Relaxed crystal structures

MnSe2O5 (C2/c), relaxed in r2SCAN+U+rVV10:
{"group": "C2/c", "cell": {"a": 7.987, "b": 10.918, "c": 5.784, "beta": 118.78}, "sites": [["Mn", "4e", 0, 0.0823, 0.25], ["Se", "8f", 0.1459, 0.3571, 0.1133], ["O", "4e", 0, 0.4196, 0.25], ["O", "8f", 0.155, 0.066, 0.6776], ["O", "8f", 0.1917, 0.2139, 0.2256]]}

NaMnO2 (Pnma), relaxed in r2SCAN+U+rVV10:
{"group": "Pnma", "cell": {"a": 11.094, "b": 2.829, "c": 5.559}, "sites": [["Mn", "4c", 0.1235, 0.25, 0.0279], ["O", "4c", -0.1943, 0.25, 0.157], ["O", "4c", -0.0522, 0.25, -0.2158], ["Na", "4c", 0.1214, 0.25, 0.5332]]}

SrMn2O4 (P21/c), relaxed in r2SCAN+U+rVV10:
{"group": "P2_1/c", "cell": {"a": 5.723, "b": 5.449, "c": 5.922, "beta": 101.78}, "sites": [["Sr", "2a", 0, 0, 0], ["Mn", "4e", 0.4749, 0.0939, 0.7111], ["O", "4e", 0.2798, 0.6681, 0.2672], ["O", "4e", 0.3088, 0.1626, 0.3501]]}
